Relaxed point defects in BaCa7Cu8N8 (I-4m2)

Each is one defect in a periodic cell, named by the atoms that it adds and removes. Nearby atoms may have rearranged, and its site needn't be the most stable one. Unless it was free, the lattice is the bulk crystal's, which may come from another functional.

One N vacancy (Ba4Ca28Cu32N31, charge +1), loosely relaxed in r2SCAN:
95
Lattice="-7.371 -7.371 0 7.371 -7.371 0 0 0 13.8874" pbc="T T T"
Ba -7.306 -7.363 0.043
Ba 0.012 -7.363 0.008
Ca 3.692 -7.371 0.023
N -1.82 -11.055 1.692
N 1.853 -11.127 1.721
N -1.819 -3.686 1.693
N 1.853 -3.615 1.721
Cu -1.916 -9.221 1.819
Cu 1.899 -9.25 1.833
Cu 5.492 -9.222 1.821
N -1.991 -7.37 1.843
Cu -1.914 -5.52 1.819
Cu 1.901 -5.492 1.832
Cu 5.491 -5.519 1.82
Cu -5.454 -9.134 1.896
N 1.928 -7.371 1.857
N 5.455 -7.37 1.863
Cu -5.454 -5.608 1.895
Ca -3.673 -11.055 3.444
Ca -3.672 -3.689 3.444
Ca -0.004 -11.059 3.473
Ca -3.667 -7.371 3.493
Ca -0.009 -7.369 3.501
Ca 3.678 -7.371 3.472
Ca -0.003 -3.682 3.473
Ca 7.249 -7.37 3.582
Cu -5.545 -9.145 5.049
Cu -5.545 -5.596 5.049
Cu -1.838 -9.177 5.099
Cu 1.834 -9.185 5.106
Cu 5.524 -9.191 5.114
N -3.69 -9.126 5.083
N 3.681 -9.138 5.083
N -3.69 -5.617 5.083
Cu -1.838 -5.564 5.1
Cu 1.834 -5.557 5.107
N 3.681 -5.605 5.083
Cu 5.525 -5.551 5.114
N -0.007 -12.89 5.225
N -0.003 -9.218 5.21
N -0.003 -5.52 5.21
N -0.007 -1.85 5.225
Ca -3.688 -7.371 6.912
Ca -0.001 -7.369 6.94
Ca 3.679 -7.371 6.919
Ca -0.006 -11.054 6.989
Ca 7.367 -7.371 6.959
Ba -3.699 -3.698 6.956
Ca -0.006 -3.687 6.989
Ba 3.674 -3.673 6.956
N -5.516 -7.37 8.63
N -1.854 -7.371 8.631
N 1.853 -7.371 8.642
N 5.511 -7.371 8.647
Cu -1.808 -12.906 8.774
Cu 1.792 -12.907 8.785
N -1.755 -11.057 8.82
N 1.747 -11.058 8.823
Cu -1.8 -9.207 8.778
Cu 1.798 -9.207 8.781
Cu -1.8 -5.534 8.778
Cu 1.798 -5.534 8.781
N -1.756 -3.684 8.819
N 1.748 -3.683 8.822
Cu -1.809 -1.835 8.774
Cu 1.793 -1.833 8.785
Ca -0.002 -11.073 10.427
Ca 3.687 -11.05 10.445
Ca -3.684 -7.369 10.372
Ca 0.003 -7.372 10.372
Ca 3.685 -7.369 10.408
Ca 7.366 -7.372 10.384
Ca -0.002 -3.668 10.427
Ca 3.686 -3.695 10.445
Cu -1.84 -9.253 12.041
N 0.004 -9.304 12.04
Cu -1.84 -5.49 12.041
N 0.005 -5.44 12.038
Cu -1.846 -12.882 12.07
N 0.004 -12.851 12.067
Cu 1.855 -12.873 12.052
N -3.679 -9.206 12.15
Cu 1.852 -9.248 12.057
Cu 1.853 -5.495 12.057
Cu -1.846 -1.86 12.07
N 0.004 -1.892 12.07
Cu 1.855 -1.868 12.052
N 3.688 -9.208 12.17
N -3.679 -5.534 12.152
N 3.689 -5.532 12.172
Ca -3.581 -7.371 13.804
Ca 0.003 -11.067 13.856
Ca -3.68 -11.047 13.878
Ca -3.679 -3.693 13.878
Ca 0.003 -3.683 13.856

One N vacancy (Ba4Ca28Cu32N31, charge -1), loosely relaxed in r2SCAN:
95
Lattice="-7.371 -7.371 0 7.371 -7.371 0 0 0 13.8874" pbc="T T T"
Ca 3.667 -11.069 0
Ca -3.633 -7.371 0.007
Ba 0.021 -7.362 0.029
Ca 3.751 -7.37 0.032
Ca 3.665 -3.671 0
Ba -7.208 -7.371 0.114
N -1.889 -11.065 1.689
N -1.888 -3.676 1.688
N 1.717 -10.985 1.762
Cu -5.338 -9.289 1.76
Cu -1.981 -9.219 1.832
Cu 1.865 -9.184 1.837
Cu 5.495 -9.217 1.824
N 2.054 -7.371 1.788
Cu 1.866 -5.558 1.837
Cu -5.336 -5.453 1.757
Cu -1.98 -5.522 1.831
Cu 5.494 -5.524 1.824
N 1.717 -3.757 1.761
N -1.912 -7.37 1.903
N 5.54 -7.37 1.902
Ca 3.646 -11.056 3.419
Ca -0.031 -11.039 3.448
Ca -3.742 -7.369 3.412
Ca -0.031 -3.702 3.448
Ca 3.645 -3.687 3.419
Ca -0.007 -7.369 3.485
Ca 3.715 -7.371 3.465
Ca 7.356 -7.371 3.553
Cu -5.547 -9.173 5.098
Cu -1.852 -9.161 5.098
Cu 1.822 -9.168 5.113
Cu 5.523 -9.184 5.113
N -3.7 -9.117 5.09
N 3.674 -9.131 5.097
Cu -5.547 -5.568 5.099
N -3.7 -5.624 5.091
Cu -1.852 -5.579 5.099
Cu 1.822 -5.573 5.114
N 3.674 -5.611 5.097
Cu 5.523 -5.557 5.113
N -0.012 -12.898 5.236
N -0.015 -9.21 5.225
N -0.015 -5.529 5.226
N -0.012 -1.842 5.237
Ba -3.683 -11.054 6.95
Ca -3.688 -7.37 6.893
Ca -0.007 -7.37 6.937
Ca 3.676 -7.37 6.915
Ba -3.687 -3.691 6.949
Ca -0.002 -11.051 6.975
Ca 7.365 -7.37 6.954
Ca -0.002 -3.689 6.975
N -5.517 -7.371 8.635
N -1.854 -7.371 8.627
N 5.511 -7.371 8.645
N 1.854 -7.371 8.654
Cu -1.8 -12.907 8.777
Cu 1.801 -12.907 8.775
N -1.741 -11.059 8.821
N 1.753 -11.057 8.807
Cu -1.794 -9.207 8.782
Cu 1.806 -9.208 8.777
Cu -1.793 -5.534 8.782
Cu 1.805 -5.534 8.778
N -1.74 -3.682 8.821
N 1.753 -3.685 8.807
Cu -1.8 -1.834 8.778
Cu 1.801 -1.834 8.776
Ca 0.01 -11.076 10.435
Ca -7.367 -7.371 10.409
Ca -3.685 -7.37 10.392
Ca 0.005 -7.371 10.379
Ca 3.691 -7.37 10.414
Ca -3.675 -3.677 10.448
Ca 0.011 -3.667 10.436
Ca 3.695 -3.694 10.448
N 0.01 -9.295 12.032
Cu -1.836 -9.249 12.036
Cu -1.836 -5.493 12.037
N 0.011 -5.449 12.031
Cu -1.835 -12.888 12.081
N 0.01 -12.857 12.065
Cu 1.863 -12.861 12.067
N -3.669 -9.21 12.111
Cu 1.857 -9.245 12.051
N -3.669 -5.53 12.112
Cu 1.857 -5.498 12.052
Cu -1.836 -1.854 12.081
N 0.01 -1.886 12.066
Cu 1.862 -1.88 12.066
N 3.694 -9.207 12.164
N 3.694 -5.533 12.165
Ca -0.025 -11.05 13.883
Ca -0.024 -3.696 13.882

One Ba vacancy (Ba3Ca28Cu32N32, charge -2), loosely relaxed in r2SCAN:
95
Lattice="-7.371 -7.371 0 7.371 -7.371 0 0 0 13.8874" pbc="T T T"
Ca -3.827 -7.371 0.027
Ba -0.005 -7.361 0.001
Ca 3.822 -7.371 0.029
N -1.843 -11.058 1.68
N 1.836 -11.058 1.681
Cu -5.539 -9.193 1.74
Cu 5.536 -9.192 1.739
Cu -5.536 -5.548 1.74
Cu 5.532 -5.547 1.739
N -1.842 -3.682 1.68
N 1.833 -3.682 1.681
Cu -1.887 -9.219 1.812
Cu 1.882 -9.22 1.816
Cu -1.887 -5.521 1.812
Cu 1.881 -5.521 1.815
N -5.417 -7.37 1.894
N -1.933 -7.37 1.904
N 1.932 -7.37 1.897
N 5.415 -7.37 1.896
Ca 0.001 0 3.332
Ca 0 -11.066 3.436
Ca 3.685 -11.055 3.398
Ca -0.001 -3.676 3.436
Ca 3.682 -3.683 3.397
Ca -3.7 -7.373 3.466
Ca -0.001 -7.367 3.5
Ca 3.696 -7.373 3.464
Cu -5.539 -9.18 5.108
Cu -1.839 -9.188 5.108
Cu 1.838 -9.187 5.107
Cu 5.538 -9.181 5.108
N -3.686 -9.14 5.086
N 3.686 -9.14 5.085
Cu -5.539 -5.563 5.108
N -3.686 -5.603 5.085
Cu -1.838 -5.552 5.109
Cu 1.837 -5.554 5.108
N 3.686 -5.604 5.085
Cu 5.538 -5.562 5.109
N 0 -12.881 5.219
N 0 -9.221 5.223
N 0 -5.516 5.224
N 0 -1.861 5.219
Ca -3.687 -7.372 6.909
Ca -0.005 -7.369 6.937
Ca 3.688 -7.375 6.909
Ca 7.367 -7.373 6.932
Ba 3.665 -3.683 6.95
Ca 0.006 -11.056 6.981
Ba 3.668 -11.049 6.951
Ca 0.007 -3.683 6.983
N -5.505 -7.371 8.629
N -1.857 -7.371 8.632
N 1.855 -7.37 8.628
N 5.503 -7.371 8.63
Cu -1.794 -12.912 8.778
Cu 1.793 -12.911 8.778
N -1.753 -11.057 8.821
N 1.754 -11.057 8.826
Cu -1.808 -9.208 8.777
Cu 1.805 -9.207 8.777
Cu -1.806 -5.533 8.777
Cu 1.804 -5.533 8.778
N -1.752 -3.684 8.82
N 1.753 -3.684 8.826
Cu -1.794 -1.83 8.778
Cu 1.794 -1.83 8.778
Ca 0.002 -11.067 10.436
Ca -3.696 -7.369 10.427
Ca 0 -7.373 10.389
Ca 3.693 -7.37 10.425
Ca 0.001 -3.669 10.436
Ca -3.684 -3.687 10.486
Ca 3.682 -3.685 10.486
Ca 0 -0.006 10.55
N -0.002 -12.811 12.018
N -0.002 -9.296 12.021
N -0.002 -5.448 12.019
N -0.002 -1.933 12.021
Cu -1.851 -9.244 12.063
Cu 1.848 -9.242 12.061
Cu 5.546 -9.193 12.132
Cu -5.55 -5.55 12.133
Cu -1.851 -5.5 12.064
Cu 1.848 -5.502 12.063
Cu 5.546 -5.548 12.133
Cu 1.821 -1.82 12.132
N -3.692 -9.213 12.164
N 3.688 -9.214 12.164
N -3.691 -5.526 12.165
N 3.688 -5.525 12.166
Ca 0 -11.197 13.862
Ca 3.681 -11.056 13.875
Ca 3.675 -3.682 13.875
Ca -0.001 -3.549 13.862

One Ba vacancy (Ba3Ca28Cu32N32, charge -1, atomic moments summing to 0.9 μB), loosely relaxed in r2SCAN:
95
Lattice="-7.371 -7.371 0 7.371 -7.371 0 0 0 13.8874" pbc="T T T"
N -1.844 -11.064 1.692
N 1.839 -11.064 1.695
Cu 5.523 -9.195 1.749
Cu -5.525 -5.546 1.75
Cu 5.522 -5.546 1.748
N -1.843 -3.678 1.692
N 1.838 -3.678 1.696
Cu -5.527 -9.196 1.75
Cu -1.892 -9.221 1.81
Cu 1.888 -9.222 1.815
Cu -1.892 -5.52 1.81
Cu 1.888 -5.52 1.815
N -5.46 -7.371 1.86
N -1.95 -7.37 1.881
N 1.949 -7.371 1.875
N 5.458 -7.371 1.861
Ca -3.686 -11.054 3.417
Ca -7.369 -7.368 3.377
Ca -3.684 -3.686 3.417
Ca -0.002 -11.064 3.457
Ca -3.715 -7.37 3.464
Ca 0 -7.366 3.51
Ca 3.71 -7.371 3.463
Ca -0.002 -3.682 3.456
Cu -5.539 -9.179 5.108
Cu -1.839 -9.184 5.108
Cu 1.838 -9.184 5.106
Cu 5.538 -9.179 5.108
N -3.687 -9.137 5.075
N 3.686 -9.137 5.073
Cu -5.539 -5.561 5.109
N -3.687 -5.604 5.073
Cu -1.839 -5.554 5.11
Cu 1.838 -5.555 5.108
N 3.686 -5.604 5.071
Cu 5.538 -5.561 5.109
N -0.001 -12.882 5.21
N 0 -9.22 5.213
N 0 -5.517 5.216
N -0.001 -1.858 5.207
Ca -3.689 -7.365 6.918
Ca -0.004 -7.37 6.942
Ca 3.687 -7.365 6.917
Ba 3.683 -3.696 6.95
Ca -0.003 -0.002 6.95
Ca -0.003 -11.057 6.989
Ba -3.684 -3.697 6.951
Ca -0.003 -3.68 6.99
N -5.506 -7.37 8.639
N -1.857 -7.371 8.634
N 1.853 -7.371 8.633
N 5.502 -7.37 8.638
Cu -1.793 -12.911 8.778
Cu 1.791 -12.911 8.778
N -1.755 -11.056 8.818
N 1.753 -11.056 8.821
Cu -1.805 -9.207 8.775
Cu 1.801 -9.207 8.778
Cu -1.804 -5.534 8.775
Cu 1.8 -5.534 8.777
N -1.755 -3.684 8.817
N 1.753 -3.685 8.82
Cu -1.794 -1.83 8.778
Cu 1.791 -1.83 8.778
Ca -0.003 -11.071 10.433
Ca -3.694 -7.37 10.417
Ca -0.004 -7.37 10.386
Ca 3.696 -7.37 10.417
Ca -0.003 -3.67 10.432
Ca -3.683 -3.687 10.479
Ca 3.685 -3.684 10.479
Ca 7.369 -7.372 10.557
N -0.002 -12.806 12.033
N -0.002 -9.294 12.03
N -0.002 -5.448 12.031
N -0.002 -1.937 12.033
Cu -1.825 -12.911 12.139
Cu 1.821 -12.914 12.138
Cu -1.851 -9.243 12.067
Cu 1.848 -9.241 12.065
Cu -1.852 -5.499 12.067
Cu 1.848 -5.5 12.065
Cu -1.825 -1.83 12.138
Cu 1.821 -1.827 12.138
N -3.692 -9.212 12.169
N 3.688 -9.214 12.17
N -3.692 -5.527 12.17
N 3.688 -5.526 12.171
Ca 0.001 -11.181 13.841
Ca 0 -3.561 13.841
Ca 3.68 -11.056 13.866
Ca -3.825 -7.371 13.884
Ba -0.016 -7.371 13.869
Ca 3.824 -7.371 13.884
Ca 3.677 -3.682 13.865

One Ca vacancy (Ba4Ca27Cu32N32, charge -2), loosely relaxed in r2SCAN:
95
Lattice="-7.371 -7.371 0 7.371 -7.371 0 0 0 13.8874" pbc="T T T"
Ca -3.555 -11.056 0.025
Ca 3.549 -11.057 0.024
Ba 0.004 -7.616 0
Ca -3.693 -7.37 0.036
Ca 3.678 -7.372 0.036
N -1.815 -3.685 1.699
N 1.812 -3.685 1.697
Cu -5.51 -9.214 1.783
Cu 5.506 -9.215 1.785
Cu -1.865 -5.526 1.784
Cu 1.861 -5.527 1.782
Cu -1.957 -9.234 1.913
Cu 1.949 -9.235 1.91
N -5.443 -7.367 1.864
N -1.936 -7.372 1.867
N 1.929 -7.373 1.864
N 5.437 -7.369 1.867
Cu -5.423 -5.506 1.91
Cu 5.416 -5.506 1.911
N -2.029 -11.056 1.983
N 2.025 -11.056 1.981
Ca -0.001 -11.055 3.38
Ca 0 -3.684 3.449
Ca -3.689 -7.371 3.472
Ca -0.003 -7.364 3.477
Ca 3.682 -7.371 3.471
Ca -3.575 -3.686 3.489
Ca 3.571 -3.685 3.489
Ca -0.002 -0.008 3.478
Cu -5.542 -9.159 5.135
Cu -1.841 -9.174 5.104
Cu 1.838 -9.174 5.103
Cu 5.538 -9.16 5.135
N -3.695 -9.121 5.112
N 3.692 -9.12 5.112
Cu -5.533 -5.567 5.104
N -3.679 -5.623 5.115
Cu -1.833 -5.581 5.135
Cu 1.83 -5.583 5.134
N 3.676 -5.622 5.113
Cu 5.531 -5.568 5.104
N -0.001 -12.89 5.206
N -0.001 -9.221 5.208
N -0.001 -5.52 5.217
N -0.001 -1.849 5.219
Ca -0.002 -14.724 6.922
Ca -3.688 -7.375 6.911
Ca -0.002 -7.387 6.922
Ca 3.683 -7.375 6.911
Ca -0.005 -11.057 6.97
Ba -3.676 -11.047 6.966
Ba 3.677 -11.049 6.965
Ca -0.005 -3.686 6.991
N -5.508 -7.382 8.603
N -1.863 -7.36 8.6
N 1.862 -7.36 8.603
N 5.508 -7.382 8.601
Cu -1.81 -12.912 8.783
Cu 1.808 -12.912 8.785
N -1.756 -11.056 8.812
N 1.751 -11.056 8.814
Cu -1.81 -9.201 8.784
Cu 1.807 -9.201 8.785
Cu -1.818 -5.528 8.754
Cu 1.815 -5.528 8.756
N -1.741 -3.685 8.838
N 1.737 -3.685 8.841
Cu -1.818 -1.843 8.755
Cu 1.815 -1.843 8.757
Ca -0.001 -7.248 10.31
Ca -0.001 -0.122 10.31
Ca -0.002 -11.056 10.434
Ca -3.684 -7.371 10.412
Ca 3.687 -7.372 10.412
Ca -3.672 -3.685 10.482
Ca -0.002 -3.685 10.482
Ca 3.668 -3.685 10.483
N 0 -13.023 11.677
N 0 -9.088 11.676
Cu -1.83 -12.883 11.91
Cu 1.83 -12.885 11.911
Cu -1.831 -9.23 11.909
Cu 1.83 -9.228 11.91
Cu -1.851 -5.514 12.125
N 0 -5.453 12.115
Cu 1.851 -5.515 12.125
Cu -1.852 -1.857 12.124
N -0.001 -1.918 12.116
Cu 1.85 -1.856 12.124
N -3.67 -9.206 12.173
N 3.67 -9.207 12.171
N -3.7 -5.536 12.171
N 3.701 -5.537 12.173
Ba 0.003 -14.498 13.885
Ca -0.003 -3.685 13.877

One Ca vacancy (Ba4Ca27Cu32N32, charge -1, atomic moments summing to 0.9 μB), loosely relaxed in r2SCAN:
95
Lattice="-7.371 -7.371 0 7.371 -7.371 0 0 0 13.8874" pbc="T T T"
Ca -3.694 -7.37 0.009
Ca 3.678 -7.372 0.009
N -1.829 -3.685 1.705
N 1.827 -3.685 1.702
Cu -5.506 -9.213 1.785
Cu 5.502 -9.214 1.786
Cu -1.869 -5.528 1.786
Cu 1.865 -5.528 1.785
Cu -1.967 -9.233 1.915
Cu 1.96 -9.233 1.913
N -5.435 -7.364 1.855
N -1.944 -7.376 1.856
N 1.937 -7.377 1.855
N 5.428 -7.365 1.857
Cu -5.411 -5.508 1.913
Cu 5.404 -5.508 1.914
N -2.008 -11.056 1.958
N 2.006 -11.056 1.957
Ca 0 -11.057 3.407
Ca -3.688 -7.37 3.488
Ca -0.003 -7.36 3.492
Ca 3.683 -7.37 3.488
Ca -3.589 -3.685 3.505
Ca 0.001 -3.686 3.469
Ca 3.585 -3.685 3.505
Ca -0.003 -0.006 3.493
Cu -5.541 -9.162 5.133
Cu -1.84 -9.174 5.104
Cu 1.838 -9.174 5.103
Cu 5.538 -9.163 5.134
N -3.694 -9.124 5.107
N 3.692 -9.123 5.107
Cu -5.533 -5.566 5.104
N -3.68 -5.618 5.107
Cu -1.833 -5.577 5.135
Cu 1.83 -5.578 5.134
N 3.677 -5.617 5.106
Cu 5.531 -5.566 5.105
N -0.001 -12.891 5.199
N -0.001 -9.22 5.197
N -0.001 -5.521 5.213
N -0.001 -1.847 5.211
Ca -0.002 -14.725 6.931
Ca -3.689 -7.367 6.92
Ca -0.002 -7.387 6.931
Ca 3.682 -7.367 6.92
Ba -3.672 -11.064 6.973
Ca -0.007 -11.056 6.986
Ba -3.691 -3.692 6.973
Ca -0.006 -3.684 7.001
N -5.509 -7.382 8.604
N -1.865 -7.36 8.601
N 1.862 -7.36 8.605
N 5.506 -7.382 8.602
Cu -1.808 -12.911 8.786
Cu 1.805 -12.912 8.788
N -1.755 -11.056 8.818
N 1.751 -11.056 8.82
Cu -1.809 -9.201 8.786
Cu 1.805 -9.201 8.788
Cu -1.817 -5.528 8.756
Cu 1.813 -5.528 8.757
N -1.741 -3.685 8.837
N 1.737 -3.685 8.839
Cu -1.818 -1.843 8.756
Cu 1.814 -1.843 8.758
Ca -0.002 -7.248 10.307
Ca -0.002 -0.122 10.307
Ca -0.002 -11.056 10.44
Ca -3.684 -7.37 10.405
Ca 3.687 -7.371 10.405
Ca -3.671 -3.686 10.474
Ca -0.002 -3.685 10.479
Ca 3.667 -3.686 10.474
N 0 -13.024 11.688
N 0 -9.087 11.688
Cu -1.831 -12.882 11.909
Cu 1.83 -12.884 11.911
Cu -1.831 -9.23 11.909
Cu 1.83 -9.229 11.911
Cu -1.851 -5.513 12.126
N 0 -5.451 12.124
Cu 1.851 -5.514 12.126
Cu -1.852 -1.859 12.126
N 0 -1.92 12.124
Cu 1.851 -1.857 12.126
N -3.67 -9.207 12.174
N 3.67 -9.208 12.173
N -3.701 -5.535 12.173
N 3.701 -5.536 12.174
Ba 0.003 -14.499 13.871
Ca -3.552 -11.057 13.885
Ca 3.546 -11.057 13.885
Ba 0.004 -7.612 13.872
Ca -0.003 -3.686 13.864

One Cu vacancy (Ba4Ca28Cu31N32, charge -1), relaxed in r2SCAN:
95
Lattice="-7.371 -7.371 0 7.371 -7.371 0 0 0 13.8874" pbc="T T T"
Ca 3.624 -11.058 0.029
Ba -0.002 -7.369 0.02
Ca 3.695 -7.377 0.047
Ca 3.676 -3.686 0.002
Ca -3.732 -7.375 0.105
Ba -7.288 -7.295 0.079
N -1.84 -11.062 1.693
N 1.809 -11.01 1.677
N 1.816 -3.764 1.68
N -1.855 -3.691 1.692
Cu -1.884 -9.223 1.843
Cu 1.882 -9.203 1.797
Cu 5.497 -9.222 1.831
Cu 1.893 -5.556 1.838
Cu -1.871 -5.522 1.84
Cu 5.467 -5.523 1.845
Cu 1.898 -1.944 1.832
N -5.426 -7.518 1.879
N -1.931 -7.369 1.888
N 1.937 -7.367 1.883
N 5.456 -7.372 1.881
Ca 0.057 -11.08 3.399
Ca 3.6 -11.097 3.362
Ca 3.678 -3.685 3.425
Ca -7.301 -7.387 3.473
Ca -3.725 -7.373 3.452
Ca 0.006 -7.383 3.502
Ca 3.69 -7.385 3.471
Ca -0.005 -3.691 3.455
Cu -5.532 -9.193 5.116
Cu -1.834 -9.189 5.106
Cu 1.837 -9.186 5.114
Cu 5.533 -9.188 5.101
N -3.682 -9.132 5.101
N 3.684 -9.144 5.085
N -3.697 -5.606 5.067
Cu -1.846 -5.56 5.108
Cu 1.834 -5.56 5.111
N 3.687 -5.612 5.089
Cu 5.54 -5.564 5.106
N 0.005 -12.9 5.199
N 0.002 -9.227 5.227
Cu -5.537 -5.574 5.166
N -0.005 -5.521 5.23
N 0 -1.854 5.227
Ca -3.685 -7.373 6.905
Ca -0.005 -7.37 6.935
Ca 3.684 -7.372 6.903
Ba -3.677 -3.681 6.943
Ca -0.008 -0.007 6.934
Ca -0.003 -11.053 6.962
Ca 0 -3.683 6.98
Ba 3.682 -3.687 6.951
N -5.519 -7.364 8.642
N -1.858 -7.363 8.636
N 1.853 -7.363 8.632
N 5.514 -7.363 8.638
Cu -1.804 -12.899 8.778
Cu 1.808 -12.898 8.779
N -1.753 -11.048 8.811
N 1.758 -11.048 8.818
Cu -1.807 -9.199 8.775
Cu 1.806 -9.199 8.776
Cu -1.807 -5.526 8.782
Cu 1.801 -5.527 8.783
N -1.748 -3.676 8.826
N 1.751 -3.677 8.835
Cu -1.802 -1.826 8.778
Cu 1.801 -1.827 8.781
Ca -0.004 -14.729 10.399
Ca -0.004 -11.036 10.418
Ca -3.685 -7.367 10.424
Ca -0.002 -7.358 10.378
Ca 3.686 -7.366 10.413
Ca -0.002 -3.658 10.44
Ca -3.685 -11.048 10.462
Ca 3.694 -11.042 10.467
Cu -1.844 -12.863 12.047
N 0.005 -12.791 12.023
Cu 1.851 -12.843 12.012
N -0.002 -9.267 12.016
Cu 1.847 -9.229 12.049
Cu 1.847 -5.497 12.047
N -0.004 -5.435 12.032
Cu -1.85 -9.233 12.053
Cu -1.857 -5.493 12.053
N 0 -1.882 12.066
Cu 1.846 -1.857 12.064
Cu -1.845 -1.849 12.084
N -3.686 -9.201 12.166
N 3.685 -9.198 12.16
N -3.693 -5.533 12.194
N 3.687 -5.532 12.164
Ca 0.029 -11.026 13.878
Ca -0.011 -3.665 13.871

One interstitial N atom (Ba4Ca28Cu32N33, charge +1), loosely relaxed in r2SCAN:
97
Lattice="-7.371 -7.371 0 7.371 -7.371 0 0 0 13.8874" pbc="T T T"
Ca -3.709 -7.361 0.035
Ba -0.018 -7.368 0.027
Ba 7.294 -7.386 0.054
N 5.032 -7.1 1.449
Cu 5.187 -5.31 1.617
N -1.852 -3.8 1.63
N 1.825 -11.063 1.713
N 1.842 -3.7 1.723
N -1.774 -10.967 1.751
Cu -5.501 -9.23 1.827
Cu -1.925 -9.181 1.821
Cu 1.892 -9.233 1.838
N 1.989 -7.39 1.846
Cu -5.49 -5.53 1.821
Cu 1.959 -5.536 1.828
N -5.443 -7.375 1.868
N -1.919 -7.38 1.906
Cu -1.887 -5.577 1.857
Cu -1.625 -2.105 2.081
N 5.742 -7.694 2.384
Ca -0.001 -11.073 3.488
Ca -3.681 -11.031 3.471
Ca -3.677 -7.387 3.503
Ca 0.017 -7.398 3.532
Ca 3.667 -7.377 3.537
Ca 0.087 -3.762 3.549
Ca -3.695 -3.732 3.458
Ca -7.164 -7.424 3.683
N -3.673 -9.151 5.125
Cu 1.849 -9.203 5.121
N 3.698 -9.165 5.102
N -3.652 -5.618 5.113
Cu -1.804 -5.593 5.145
Cu 1.872 -5.606 5.146
N 3.721 -5.61 5.103
Cu 5.573 -5.599 5.14
Cu -1.814 -1.828 5.107
Cu -5.513 -9.221 5.207
Cu -1.825 -9.187 5.158
N 0.012 -9.245 5.215
Cu -5.496 -5.561 5.189
N 0.036 -5.562 5.248
N 0.038 -12.895 5.258
N 0.023 -1.917 5.322
Ca -3.669 -7.38 6.942
Ca 3.707 -7.396 6.929
Ca 0.015 -11.068 7.001
Ca 0.018 -7.395 6.958
Ba -3.668 -3.694 6.98
Ca 0.008 -3.719 7.029
Ba 3.692 -3.715 6.981
Ca 0.005 -0.023 7.003
N -5.504 -7.381 8.674
N -1.841 -7.385 8.652
N 1.875 -7.384 8.652
N 5.524 -7.387 8.657
Cu -1.771 -12.921 8.794
Cu 1.807 -12.916 8.788
N -1.735 -11.07 8.82
N 1.756 -11.068 8.829
Cu -1.777 -9.219 8.79
Cu 1.803 -9.22 8.79
Cu -1.778 -5.553 8.805
Cu 1.8 -5.548 8.794
N 1.755 -3.697 8.832
Cu -1.778 -1.852 8.81
Cu 1.81 -1.846 8.791
N -1.752 -3.702 8.86
Ca 0.001 -11.073 10.439
Ca -3.679 -11.034 10.434
Ca -7.361 -7.368 10.408
Ca -3.684 -7.367 10.419
Ca 0.011 -7.381 10.384
Ca 3.695 -7.369 10.361
Ca 0.002 -3.678 10.446
Ca -3.687 -3.7 10.455
Cu 1.831 -9.272 12.029
N -0.016 -5.468 12.042
Cu 1.823 -5.465 12.019
Cu 1.836 -12.875 12.079
Cu -1.871 -12.84 12.066
N -0.015 -12.844 12.067
N -0.009 -9.288 12.057
Cu -1.856 -9.238 12.054
N 3.671 -9.214 12.13
Cu -1.862 -5.505 12.051
N 3.66 -5.486 12.092
Cu -1.862 -1.87 12.052
N -0.009 -1.902 12.063
Cu 1.837 -1.855 12.068
N -3.694 -9.173 12.152
N -3.697 -5.541 12.181
Ca 3.471 -7.337 13.71
Ca -3.742 -10.99 13.834
Ca 0.006 -11.041 13.857
Ca -3.683 -3.693 13.879
Ca 0.006 -3.707 13.857
